Relaxed structures from a DFT study of interstitial H at the Σ5 (210)[001] symmetric tilt grain boundary in L12 Al3Sc

They can include metastable forms and reference structures, such as a clean host or a free molecule. Learned potentials proposed many of the starting structures, and made any amorphous part.

A periodic cell (Al126HSc42), relaxed in r2SCAN with the first 24 atoms held:
169
Lattice="12.2598 0 0 0 9.1379 0 0 0 26.415" pbc="T T T"
Al 2.043 1.541 0.216
Al 6.13 1.541 0.216
Al 10.217 1.541 0.216
Sc 0 8.482 0.871
Sc 4.087 8.482 0.871
Sc 8.173 8.482 0.871
Al 2.043 4.019 1.262
Al 6.13 4.019 1.262
Al 10.217 4.019 1.262
Al 0 2.273 1.929
Al 4.087 2.273 1.929
Al 8.173 2.273 1.929
Al 0 6.841 24.487
Al 4.087 6.841 24.487
Al 8.173 6.841 24.487
Al 2.043 8.588 25.153
Al 6.13 8.588 25.153
Al 10.217 8.588 25.153
Sc 0 3.913 25.544
Sc 4.087 3.913 25.544
Sc 8.173 3.913 25.544
Al 2.043 6.11 26.199
Al 6.13 6.11 26.199
Al 10.217 6.11 26.199
Al 2.047 6.922 2.255
Al 6.132 6.921 2.255
Al 10.219 6.922 2.255
Al 2.045 0.46 2.861
Al 6.13 0.46 2.861
Al 10.218 0.46 2.86
Sc 0.002 5.025 2.974
Sc 4.088 5.024 2.975
Sc 8.175 5.024 2.974
Al 0.002 7.792 3.829
Al 4.088 7.792 3.829
Al 8.174 7.792 3.828
Al 2.044 3.197 3.883
Al 6.129 3.197 3.882
Al 10.217 3.197 3.882
Sc 0.002 1.384 4.744
Sc 4.087 1.383 4.747
Sc 8.174 1.383 4.743
Al 2.045 5.922 4.813
Al 6.131 5.923 4.813
Al 10.219 5.921 4.813
Al 6.131 8.682 5.649
Al 10.219 8.684 5.649
Al 0.001 4.107 5.707
Al 4.088 4.107 5.71
Al 8.174 4.107 5.705
Al 2.044 8.684 5.651
Al 2.045 2.28 6.605
Al 6.131 2.28 6.603
Al 10.22 2.281 6.599
Sc 0.005 6.848 6.606
Sc 4.087 6.85 6.603
Sc 8.174 6.848 6.605
Al 0.006 0.455 7.5
Al 4.089 0.453 7.505
Al 8.176 0.454 7.495
Al 2.048 5.015 7.56
Al 6.13 5.016 7.558
Al 10.22 5.016 7.557
Al 2.047 7.776 8.403
Al 6.129 7.773 8.397
Al 10.222 7.775 8.393
Sc 0.003 3.18 8.462
Sc 4.09 3.177 8.465
Sc 8.177 3.18 8.456
Al 2.046 1.367 9.324
Al 6.135 1.364 9.322
Al 10.222 1.363 9.312
Al 0.004 5.909 9.382
Al 4.088 5.907 9.387
Al 8.171 5.905 9.378
Sc 0.003 8.677 10.237
Sc 4.087 8.681 10.244
Sc 8.179 8.669 10.222
Al 6.13 4.101 10.348
Al 10.216 4.103 10.343
Al 2.049 4.104 10.352
Al 2.049 6.777 10.966
Al 6.124 6.783 10.958
Al 10.213 6.779 10.952
Al 4.1 2.304 11.296
Al 8.185 2.283 11.261
Al 12.259 2.3 11.275
Al 6.145 0.548 11.931
Al 2.043 0.577 11.94
Al 10.218 0.56 11.931
Sc 8.158 5.213 12.334
Sc 12.251 5.221 12.333
Sc 4.104 5.194 12.382
Al 2.018 3.044 12.998
Al 6.21 3.011 12.977
Al 10.212 3.032 12.991
Al 2.034 7.641 13.427
Al 6.112 7.613 13.432
Al 10.231 7.617 13.418
Sc 4.092 0.713 14.071
Sc 8.181 0.671 14.069
Sc 12.252 0.704 14.074
H 4.623 4.3 14.143
Al 10.209 5.142 14.463
Al 2.02 5.173 14.464
Al 6.164 5.155 14.472
Al 8.192 6.909 15.133
Al 12.253 6.899 15.133
Al 4.067 6.972 15.152
Al 2.043 2.244 15.465
Al 6.139 2.23 15.472
Al 10.208 2.24 15.463
Sc 4.089 4.169 16.141
Al 2.041 8.717 16.07
Al 6.129 8.715 16.072
Al 10.217 8.705 16.069
Sc 8.159 4.141 16.174
Sc 12.255 4.141 16.176
Al 4.083 1.388 17.038
Al 8.17 1.369 17.036
Al 12.255 1.372 17.036
Al 2.039 5.972 17.088
Al 6.122 5.97 17.087
Al 10.214 5.963 17.086
Al 2.043 3.239 18.015
Al 6.122 3.243 18.019
Al 10.212 3.235 18.018
Sc 4.083 7.788 17.965
Sc 8.168 7.774 17.953
Sc 12.255 7.778 17.953
Al 2.039 0.479 18.856
Al 6.128 0.481 18.856
Al 10.213 0.473 18.857
Al 8.166 5.045 18.913
Al 12.257 5.047 18.912
Al 4.085 5.052 18.904
Sc 4.083 2.307 19.814
Sc 8.17 2.304 19.812
Sc 12.256 2.304 19.811
Al 2.039 6.874 19.81
Al 6.127 6.872 19.813
Al 10.213 6.869 19.81
Al 4.083 8.699 20.71
Al 8.173 8.697 20.708
Al 12.257 8.697 20.71
Al 2.04 4.133 20.761
Al 6.127 4.133 20.764
Al 10.213 4.131 20.764
Al 2.039 1.372 21.603
Al 6.128 1.372 21.604
Al 10.214 1.37 21.603
Sc -0.001 5.965 21.667
Sc 4.083 5.969 21.668
Sc 8.17 5.967 21.669
Al 2.039 7.78 22.532
Al 6.127 7.779 22.533
Al 10.214 7.779 22.531
Al 4.085 3.236 22.586
Al 8.171 3.234 22.587
Al 12.258 3.234 22.587
Sc 4.085 0.465 23.443
Sc 8.173 0.463 23.443
Sc 12.258 0.464 23.444
Al 2.039 5.036 23.553
Al 6.126 5.035 23.553
Al 10.213 5.035 23.553
Al 2.041 2.363 24.161
Al 6.129 2.361 24.162
Al 10.215 2.361 24.162

A periodic cell (Al126HSc42), relaxed in r2SCAN with the first 24 atoms held:
169
Lattice="12.2598 0 0 0 9.1379 0 0 0 26.415" pbc="T T T"
Al 2.043 1.541 0.216
Al 6.13 1.541 0.216
Al 10.217 1.541 0.216
Sc 0 8.482 0.871
Sc 4.087 8.482 0.871
Sc 8.173 8.482 0.871
Al 2.043 4.019 1.262
Al 6.13 4.019 1.262
Al 10.217 4.019 1.262
Al 0 2.273 1.929
Al 4.087 2.273 1.929
Al 8.173 2.273 1.929
Al 0 6.841 24.487
Al 4.087 6.841 24.487
Al 8.173 6.841 24.487
Al 2.043 8.588 25.153
Al 6.13 8.588 25.153
Al 10.217 8.588 25.153
Sc 0 3.913 25.544
Sc 4.087 3.913 25.544
Sc 8.173 3.913 25.544
Al 2.043 6.11 26.199
Al 6.13 6.11 26.199
Al 10.217 6.11 26.199
Al 2.048 6.925 2.254
Al 6.133 6.924 2.255
Al 10.219 6.924 2.253
Al 2.046 0.464 2.86
Al 6.132 0.462 2.862
Al 10.218 0.463 2.86
Sc 0.002 5.027 2.97
Sc 4.089 5.028 2.973
Sc 8.175 5.027 2.973
Al 0.002 7.795 3.825
Al 4.09 7.796 3.828
Al 8.174 7.795 3.829
Al 2.044 3.199 3.881
Al 6.131 3.2 3.884
Al 10.218 3.198 3.88
Sc 0.002 1.384 4.746
Sc 4.087 1.387 4.749
Sc 8.176 1.387 4.748
Al 2.048 5.924 4.808
Al 6.134 5.928 4.813
Al 10.217 5.925 4.808
Al 2.046 8.687 5.65
Al 10.218 8.688 5.649
Al 0.003 4.106 5.697
Al 4.091 4.111 5.706
Al 8.174 4.112 5.707
Al 6.133 8.689 5.652
Al 2.045 2.28 6.604
Al 6.135 2.286 6.606
Al 10.219 2.282 6.603
Sc 0.004 6.855 6.586
Sc 4.09 6.855 6.601
Sc 8.177 6.858 6.605
Al 0.001 0.449 7.512
Al 4.089 0.459 7.504
Al 8.179 0.462 7.507
Al 10.224 5.019 7.548
Al 2.048 5.019 7.552
Al 6.134 5.022 7.554
Sc 0.003 3.173 8.449
Al 2.044 7.782 8.394
Al 6.132 7.786 8.4
Al 10.228 7.779 8.398
Sc 4.091 3.184 8.462
Sc 8.18 3.189 8.466
Al 2.041 1.366 9.33
Al 6.137 1.375 9.329
Al 10.227 1.367 9.325
Al 0.018 5.887 9.316
Al 4.097 5.916 9.374
Al 8.142 5.911 9.363
Sc 4.087 8.693 10.241
Al 2.04 4.106 10.341
Al 6.128 4.117 10.345
Al 10.233 4.118 10.342
Sc 12.249 8.634 10.278
Sc 8.19 8.683 10.25
Al 2.071 6.777 10.935
Al 10.173 6.774 10.936
Al 6.128 6.799 10.959
Al 0.002 2.31 11.279
Al 4.085 2.312 11.286
Al 8.179 2.315 11.292
H 11.696 7.228 11.774
Al 2.04 0.587 11.949
Al 6.132 0.575 11.945
Al 10.207 0.615 11.956
Sc 4.087 5.227 12.332
Sc 8.181 5.24 12.328
Sc 12.249 5.311 12.305
Al 6.13 3.048 12.999
Al 2.036 3.051 12.998
Al 10.229 3.066 13.002
Al 2.054 7.628 13.414
Al 6.126 7.625 13.429
Al 10.145 7.649 13.442
Sc 4.087 0.685 14.085
Sc 8.152 0.689 14.102
Sc 12.253 0.682 14.087
Al 2.032 5.16 14.459
Al 6.126 5.151 14.468
Al 10.214 5.174 14.461
Al 4.08 6.891 15.134
Al 12.246 6.903 15.121
Al 8.156 6.902 15.152
Al 2.038 2.232 15.463
Al 6.123 2.242 15.469
Al 10.211 2.232 15.467
Al 2.043 8.7 16.07
Al 6.122 8.704 16.08
Al 10.2 8.703 16.074
Sc 4.077 4.137 16.175
Sc 8.171 4.136 16.173
Sc 12.253 4.136 16.169
Al 4.08 1.367 17.04
Al 8.166 1.367 17.043
Al 12.254 1.364 17.036
Al 2.038 5.961 17.084
Al 6.125 5.959 17.092
Al 10.211 5.962 17.087
Sc 12.254 7.772 17.95
Al 2.036 3.232 18.016
Al 6.124 3.234 18.021
Al 10.212 3.233 18.017
Sc 4.081 7.771 17.956
Sc 8.164 7.773 17.966
Al 2.037 0.471 18.854
Al 6.122 0.472 18.86
Al 10.212 0.472 18.856
Al 4.08 5.043 18.913
Al 8.168 5.042 18.913
Al 12.254 5.043 18.91
Sc 4.081 2.301 19.813
Sc 8.169 2.3 19.813
Sc 12.255 2.301 19.811
Al 2.038 6.868 19.81
Al 6.123 6.867 19.814
Al 10.212 6.867 19.812
Al 4.083 8.694 20.71
Al 8.169 8.694 20.712
Al 12.256 8.694 20.707
Al 2.039 4.128 20.766
Al 6.126 4.13 20.767
Al 10.212 4.129 20.765
Al 2.039 1.368 21.603
Al 6.126 1.368 21.605
Al 10.214 1.369 21.604
Sc 4.082 5.964 21.67
Sc 8.169 5.964 21.67
Sc 12.256 5.964 21.669
Al 2.039 7.777 22.532
Al 6.125 7.777 22.534
Al 10.212 7.776 22.533
Al 4.084 3.233 22.588
Al 8.171 3.233 22.588
Al 12.257 3.232 22.587
Sc 4.084 0.463 23.443
Sc 8.172 0.463 23.443
Sc 12.258 0.462 23.442
Al 2.039 5.034 23.553
Al 6.125 5.034 23.554
Al 10.212 5.034 23.553
Al 2.041 2.361 24.162
Al 6.128 2.361 24.162
Al 10.215 2.36 24.161

A periodic cell (Al126HSc42), relaxed in r2SCAN with the first 24 atoms held:
169
Lattice="12.2598 0 0 0 9.1379 0 0 0 26.415" pbc="T T T"
Al 2.043 1.541 0.216
Al 6.13 1.541 0.216
Al 10.217 1.541 0.216
Sc 0 8.482 0.871
Sc 4.087 8.482 0.871
Sc 8.173 8.482 0.871
Al 2.043 4.019 1.262
Al 6.13 4.019 1.262
Al 10.217 4.019 1.262
Al 0 2.273 1.929
Al 4.087 2.273 1.929
Al 8.173 2.273 1.929
Al 0 6.841 24.487
Al 4.087 6.841 24.487
Al 8.173 6.841 24.487
Al 2.043 8.588 25.153
Al 6.13 8.588 25.153
Al 10.217 8.588 25.153
Sc 0 3.913 25.544
Sc 4.087 3.913 25.544
Sc 8.173 3.913 25.544
Al 2.043 6.11 26.199
Al 6.13 6.11 26.199
Al 10.217 6.11 26.199
Al 2.045 6.928 2.253
Al 6.132 6.926 2.253
Al 10.219 6.927 2.254
Al 2.044 0.466 2.859
Al 6.131 0.465 2.86
Al 10.217 0.466 2.86
Sc 0.001 5.032 2.971
Sc 4.087 5.03 2.97
Sc 8.174 5.03 2.971
Al 0 7.801 3.826
Al 4.087 7.799 3.826
Al 8.174 7.799 3.827
Al 2.042 3.204 3.882
Al 6.13 3.204 3.881
Al 10.216 3.205 3.883
Sc -0.001 1.392 4.746
Sc 4.086 1.391 4.743
Sc 8.174 1.391 4.745
Al 2.044 5.932 4.809
Al 6.131 5.932 4.809
Al 10.217 5.932 4.81
Al 2.044 8.695 5.648
Al 6.13 8.693 5.648
Al 10.216 8.695 5.649
Al -0.001 4.118 5.705
Al 4.087 4.118 5.702
Al 8.173 4.117 5.704
Al 2.043 2.292 6.601
Al 6.132 2.289 6.6
Al 10.217 2.292 6.603
Sc 0 6.867 6.597
Sc 4.087 6.862 6.598
Sc 8.174 6.862 6.602
Al 0.002 0.471 7.504
Al 4.086 0.465 7.497
Al 8.175 0.465 7.5
Al 2.044 5.032 7.552
Al 6.131 5.03 7.551
Al 10.217 5.031 7.556
Al 2.04 7.796 8.392
Al 6.129 7.794 8.393
Al 10.219 7.795 8.396
Sc -0.001 3.198 8.467
Sc 4.094 3.191 8.45
Sc 8.171 3.191 8.457
Al 2.052 1.383 9.32
Al 6.131 1.377 9.321
Al 10.211 1.376 9.319
Al -0.001 5.931 9.368
Al 4.088 5.925 9.37
Al 8.168 5.923 9.375
Sc 4.077 8.698 10.236
Sc 8.177 8.693 10.24
Sc 12.258 8.7 10.247
Al 2.067 4.126 10.31
Al 6.127 4.123 10.336
Al 10.201 4.118 10.34
Al 2.044 6.794 10.942
Al 10.207 6.786 10.946
Al 6.121 6.8 10.951
Al 12.236 2.31 11.225
Al 4.091 2.306 11.256
Al 8.148 2.308 11.269
Al 6.126 0.561 11.942
Al 2.04 0.59 11.956
Al 10.217 0.592 11.962
Sc 0.009 5.215 12.331
Sc 4.076 5.237 12.331
Sc 8.159 5.245 12.336
H 0.252 3.279 12.741
Al 6.102 3.037 12.994
Al 2.115 3.06 12.994
Al 10.11 3.053 12.993
Al 2.051 7.607 13.411
Al 6.126 7.607 13.424
Al 10.204 7.607 13.411
Sc 12.257 0.587 14.128
Sc 4.094 0.661 14.088
Sc 8.158 0.662 14.086
Al 2.044 5.143 14.487
Al 6.124 5.136 14.472
Al 10.22 5.132 14.474
Al 4.088 6.873 15.136
Al 8.167 6.87 15.133
Al 12.257 6.868 15.132
Al 2.027 2.223 15.461
Al 6.128 2.22 15.467
Al 10.23 2.224 15.453
Al 2.05 8.685 16.075
Al 6.131 8.684 16.07
Al 10.212 8.686 16.073
Sc -0.001 4.129 16.2
Sc 4.084 4.117 16.183
Sc 8.172 4.115 16.176
Al 4.082 1.352 17.037
Al 8.174 1.353 17.036
Al 12.257 1.351 17.045
Al 2.047 5.944 17.101
Al 6.13 5.944 17.09
Al 10.213 5.944 17.094
Sc 8.172 7.76 17.95
Al 2.043 3.217 18.024
Al 6.129 3.218 18.02
Al 10.214 3.216 18.02
Sc 4.085 7.761 17.953
Sc 12.258 7.758 17.95
Al 2.041 0.458 18.859
Al 6.129 0.46 18.854
Al 10.215 0.457 18.86
Al 4.085 5.031 18.916
Al 8.171 5.031 18.913
Al 12.257 5.033 18.922
Sc 4.086 2.29 19.813
Sc 8.171 2.29 19.813
Sc 12.258 2.289 19.814
Al 2.041 6.859 19.814
Al 6.129 6.858 19.811
Al 10.215 6.858 19.813
Al -0.001 8.684 20.709
Al 4.087 8.685 20.709
Al 8.172 8.684 20.707
Al 2.042 4.12 20.768
Al 6.129 4.12 20.767
Al 10.215 4.12 20.768
Al 2.042 1.36 21.604
Al 6.129 1.36 21.603
Al 10.215 1.36 21.604
Sc 4.086 5.957 21.671
Sc 8.171 5.957 21.671
Sc 12.258 5.957 21.673
Al 2.041 7.771 22.534
Al 6.128 7.771 22.533
Al 10.214 7.771 22.533
Al -0.001 3.226 22.588
Al 4.086 3.226 22.588
Al 8.172 3.226 22.587
Sc -0.001 0.458 23.441
Sc 4.086 0.458 23.441
Sc 8.173 0.458 23.44
Al 2.041 5.029 23.554
Al 6.127 5.029 23.554
Al 10.213 5.03 23.554
Al 2.043 2.356 24.162
Al 6.129 2.356 24.162
Al 10.215 2.356 24.162

A periodic cell (Al126HSc42), relaxed in r2SCAN with the first 24 atoms held:
169
Lattice="12.2598 0 0 0 9.1379 0 0 0 26.415" pbc="T T T"
Al 2.043 1.541 0.216
Al 6.13 1.541 0.216
Al 10.217 1.541 0.216
Sc 0 8.482 0.871
Sc 4.087 8.482 0.871
Sc 8.173 8.482 0.871
Al 2.043 4.019 1.262
Al 6.13 4.019 1.262
Al 10.217 4.019 1.262
Al 0 2.273 1.929
Al 4.087 2.273 1.929
Al 8.173 2.273 1.929
Al 0 6.841 24.487
Al 4.087 6.841 24.487
Al 8.173 6.841 24.487
Al 2.043 8.588 25.153
Al 6.13 8.588 25.153
Al 10.217 8.588 25.153
Sc 0 3.913 25.544
Sc 4.087 3.913 25.544
Sc 8.173 3.913 25.544
Al 2.043 6.11 26.199
Al 6.13 6.11 26.199
Al 10.217 6.11 26.199
Al 2.045 6.928 2.252
Al 6.132 6.928 2.253
Al 10.217 6.928 2.253
Al 2.043 0.469 2.857
Al 6.131 0.467 2.86
Al 10.215 0.467 2.86
Sc 4.088 5.032 2.97
Sc 8.173 5.03 2.97
Sc 12.258 5.032 2.97
Al -0.001 7.801 3.825
Al 4.087 7.801 3.825
Al 8.173 7.799 3.829
Al 2.041 3.205 3.878
Al 6.129 3.205 3.883
Al 10.213 3.205 3.883
Sc 4.086 1.394 4.741
Sc 8.171 1.391 4.749
Sc 12.257 1.394 4.742
Al 2.043 5.933 4.805
Al 6.132 5.933 4.81
Al 10.213 5.933 4.81
Al 2.042 8.698 5.648
Al 4.085 4.119 5.701
Al 8.171 4.119 5.707
Al 12.257 4.119 5.701
Al 6.128 8.697 5.65
Al 10.216 8.697 5.651
Al 2.042 2.296 6.599
Al 6.13 2.292 6.604
Al 10.215 2.292 6.604
Sc 4.092 6.863 6.591
Sc 8.172 6.867 6.605
Sc 12.253 6.863 6.592
Al 0.001 0.47 7.503
Al 4.086 0.47 7.502
Al 8.173 0.471 7.506
Al 2.043 5.036 7.549
Al 6.133 5.033 7.555
Al 10.212 5.034 7.555
Al 2.042 7.781 8.346
Al 6.119 7.798 8.403
Al 10.225 7.798 8.403
Sc 4.094 3.202 8.452
Sc 8.173 3.198 8.467
Sc 12.251 3.202 8.453
Al 2.043 1.425 9.294
Al 6.121 1.382 9.332
Al 10.226 1.381 9.333
Al 4.088 5.928 9.368
Al 8.172 5.932 9.38
Al 12.255 5.928 9.369
Sc 8.171 8.7 10.235
Al 2.041 4.082 10.339
Al 6.128 4.128 10.348
Al 10.215 4.128 10.348
Sc 0.068 8.695 10.264
Sc 4.016 8.694 10.265
H 2.041 8.496 10.827
Al 2.041 6.672 10.955
Al 6.124 6.812 10.951
Al 10.216 6.813 10.951
Al 4.085 2.33 11.285
Al 8.171 2.308 11.285
Al 12.256 2.329 11.285
Al 6.12 0.566 11.94
Al 10.224 0.565 11.94
Al 2.042 0.699 12.055
Sc 8.173 5.241 12.334
Sc 4.098 5.265 12.343
Sc 12.247 5.264 12.342
Al 6.126 3.042 12.995
Al 10.211 3.041 12.995
Al 2.038 3.122 13.012
Al 2.043 7.615 13.427
Al 6.132 7.608 13.426
Al 10.214 7.607 13.426
Sc 4.103 0.65 14.093
Sc 12.242 0.649 14.093
Sc 8.172 0.669 14.078
Al 6.133 5.134 14.477
Al 10.214 5.133 14.477
Al 2.043 5.174 14.497
Al 4.086 6.877 15.141
Al 8.172 6.874 15.137
Al 12.258 6.877 15.142
Al 2.043 2.211 15.453
Al 6.134 2.225 15.465
Al 10.213 2.225 15.464
Al 2.045 8.675 16.071
Al 6.136 8.686 16.074
Al 10.215 8.686 16.074
Sc 0.003 4.118 16.181
Sc 4.083 4.117 16.18
Sc 8.173 4.122 16.188
Al 4.085 1.35 17.038
Al 0 1.35 17.038
Al 8.173 1.351 17.039
Al 2.044 5.941 17.11
Al 6.129 5.944 17.095
Al 10.219 5.944 17.095
Al 2.043 3.213 18.021
Al 6.129 3.217 18.022
Al 10.218 3.217 18.023
Sc -0.001 7.758 17.957
Sc 4.087 7.759 17.957
Sc 8.173 7.758 17.956
Al 2.043 0.456 18.86
Al 6.13 0.458 18.858
Al 10.216 0.458 18.859
Al 0 5.029 18.918
Al 4.084 5.029 18.917
Al 8.172 5.031 18.918
Sc 0 2.286 19.814
Sc 4.086 2.286 19.814
Sc 8.173 2.289 19.814
Al 2.043 6.857 19.817
Al 6.129 6.856 19.814
Al 10.216 6.856 19.814
Al 0 8.683 20.712
Al 4.086 8.683 20.711
Al 8.174 8.684 20.71
Al 2.043 4.118 20.767
Al 6.129 4.118 20.769
Al 10.216 4.118 20.769
Al 2.042 1.358 21.605
Al 6.13 1.359 21.604
Al 10.216 1.359 21.605
Sc 4.086 5.956 21.673
Sc 8.172 5.956 21.672
Sc 12.259 5.956 21.673
Al 2.041 7.77 22.535
Al 6.128 7.77 22.534
Al 10.214 7.77 22.534
Al -0.001 3.225 22.588
Al 4.086 3.225 22.588
Al 8.173 3.225 22.589
Sc 0 0.457 23.442
Sc 4.086 0.457 23.441
Sc 8.173 0.457 23.441
Al 2.04 5.028 23.555
Al 6.127 5.029 23.555
Al 10.213 5.029 23.555
Al 2.043 2.355 24.162
Al 6.129 2.355 24.162
Al 10.216 2.355 24.162

A periodic cell (Al126HSc42), relaxed in r2SCAN with the first 24 atoms held:
169
Lattice="12.2598 0 0 0 9.1379 0 0 0 26.415" pbc="T T T"
Al 2.043 1.541 0.216
Al 6.13 1.541 0.216
Al 10.217 1.541 0.216
Sc 0 8.482 0.871
Sc 4.087 8.482 0.871
Sc 8.173 8.482 0.871
Al 2.043 4.019 1.262
Al 6.13 4.019 1.262
Al 10.217 4.019 1.262
Al 0 2.273 1.929
Al 4.087 2.273 1.929
Al 8.173 2.273 1.929
Al 0 6.841 24.487
Al 4.087 6.841 24.487
Al 8.173 6.841 24.487
Al 2.043 8.588 25.153
Al 6.13 8.588 25.153
Al 10.217 8.588 25.153
Sc 0 3.913 25.544
Sc 4.087 3.913 25.544
Sc 8.173 3.913 25.544
Al 2.043 6.11 26.199
Al 6.13 6.11 26.199
Al 10.217 6.11 26.199
Al 2.045 6.923 2.253
Al 6.132 6.923 2.254
Al 10.218 6.923 2.253
Al 2.044 0.462 2.858
Al 6.131 0.462 2.858
Al 10.216 0.461 2.858
Sc 0 5.026 2.972
Sc 4.088 5.026 2.971
Sc 8.174 5.026 2.972
Al -0.001 7.794 3.825
Al 4.087 7.794 3.825
Al 8.173 7.793 3.826
Al 2.042 3.199 3.88
Al 6.129 3.199 3.88
Al 10.214 3.199 3.88
Sc 4.088 1.386 4.739
Sc 8.172 1.385 4.742
Sc 12.257 1.385 4.739
Al 2.043 5.925 4.808
Al 6.13 5.924 4.81
Al 10.215 5.925 4.81
Al 2.042 8.686 5.643
Al 6.13 8.686 5.646
Al 10.214 8.686 5.646
Al 4.086 4.11 5.702
Al 8.172 4.109 5.705
Al 12.258 4.11 5.702
Al 2.043 2.282 6.594
Al 6.131 2.284 6.599
Al 10.214 2.284 6.599
Sc 4.087 6.853 6.599
Sc 8.172 6.852 6.601
Sc 12.258 6.853 6.599
Al 4.088 0.459 7.49
Al 8.173 0.457 7.499
Al 12.258 0.459 7.49
Al 2.043 5.019 7.547
Al 6.131 5.02 7.555
Al 10.215 5.02 7.555
Al 2.042 7.78 8.384
Al 6.133 7.778 8.393
Al 10.211 7.778 8.393
Sc 4.089 3.181 8.452
Sc 8.173 3.183 8.461
Sc 12.256 3.182 8.452
Al 2.044 1.366 9.305
Al 6.133 1.37 9.317
Al 10.213 1.37 9.317
Al 0.001 5.911 9.374
Al 4.084 5.911 9.374
Al 8.171 5.913 9.38
Sc 4.095 8.682 10.216
Sc 8.171 8.682 10.241
Sc 12.248 8.682 10.215
Al 2.042 4.089 10.309
Al 6.124 4.106 10.347
Al 10.218 4.105 10.348
Al 2.041 6.812 10.953
Al 6.122 6.78 10.957
Al 10.218 6.779 10.956
Al 0.01 2.297 11.273
Al 4.072 2.297 11.274
Al 8.171 2.303 11.282
Al 2.042 0.497 11.913
Al 6.12 0.567 11.94
Al 10.224 0.567 11.939
Sc 0.037 5.205 12.334
Sc 4.048 5.205 12.335
Sc 8.173 5.223 12.333
H 2.041 4.734 12.848
Al 2.038 2.906 13.003
Al 6.123 3.038 12.991
Al 10.213 3.038 12.991
Al 6.13 7.616 13.422
Al 10.217 7.615 13.422
Al 2.045 7.599 13.454
Sc 0.014 0.681 14.076
Sc 4.072 0.68 14.076
Sc 8.173 0.686 14.073
Al 6.125 5.141 14.465
Al 10.223 5.141 14.465
Al 2.043 5.124 14.582
Al 4.09 6.881 15.136
Al 8.173 6.884 15.128
Al 12.255 6.882 15.135
Al 6.128 2.232 15.462
Al 10.22 2.233 15.463
Al 2.043 2.259 15.475
Al 2.046 8.699 16.076
Al 6.134 8.699 16.066
Al 10.218 8.7 16.066
Sc 4.093 4.135 16.201
Sc 8.174 4.131 16.179
Sc 12.254 4.136 16.202
Al 0.001 1.364 17.039
Al 4.086 1.363 17.038
Al 8.174 1.362 17.035
Al 6.136 5.958 17.091
Al 10.214 5.958 17.091
Al 2.045 5.958 17.152
Al 2.043 3.23 18.035
Al 6.135 3.226 18.024
Al 10.212 3.226 18.024
Sc 4.09 7.772 17.957
Sc 8.174 7.769 17.952
Sc 12.257 7.772 17.957
Al 2.043 0.469 18.863
Al 6.132 0.467 18.858
Al 10.215 0.467 18.858
Al 4.091 5.043 18.93
Al 8.173 5.04 18.915
Al 12.254 5.043 18.93
Sc 4.088 2.297 19.815
Sc 8.173 2.297 19.815
Sc 12.258 2.297 19.815
Al 2.043 6.868 19.823
Al 6.132 6.867 19.814
Al 10.215 6.867 19.814
Al -0.001 8.692 20.712
Al 4.088 8.692 20.712
Al 8.174 8.692 20.71
Al 2.043 4.13 20.774
Al 6.131 4.127 20.771
Al 10.215 4.127 20.771
Al 2.043 1.367 21.606
Al 6.131 1.365 21.606
Al 10.215 1.366 21.606
Sc 4.088 5.963 21.677
Sc 8.173 5.962 21.672
Sc 12.257 5.964 21.677
Al 2.042 7.777 22.537
Al 6.13 7.776 22.535
Al 10.214 7.776 22.535
Al 0 3.231 22.59
Al 4.086 3.231 22.59
Al 8.173 3.23 22.589
Sc 0 0.462 23.444
Sc 4.087 0.462 23.444
Sc 8.173 0.461 23.445
Al 2.041 5.032 23.557
Al 6.128 5.032 23.556
Al 10.213 5.033 23.556
Al 2.043 2.359 24.163
Al 6.13 2.359 24.163
Al 10.216 2.359 24.162
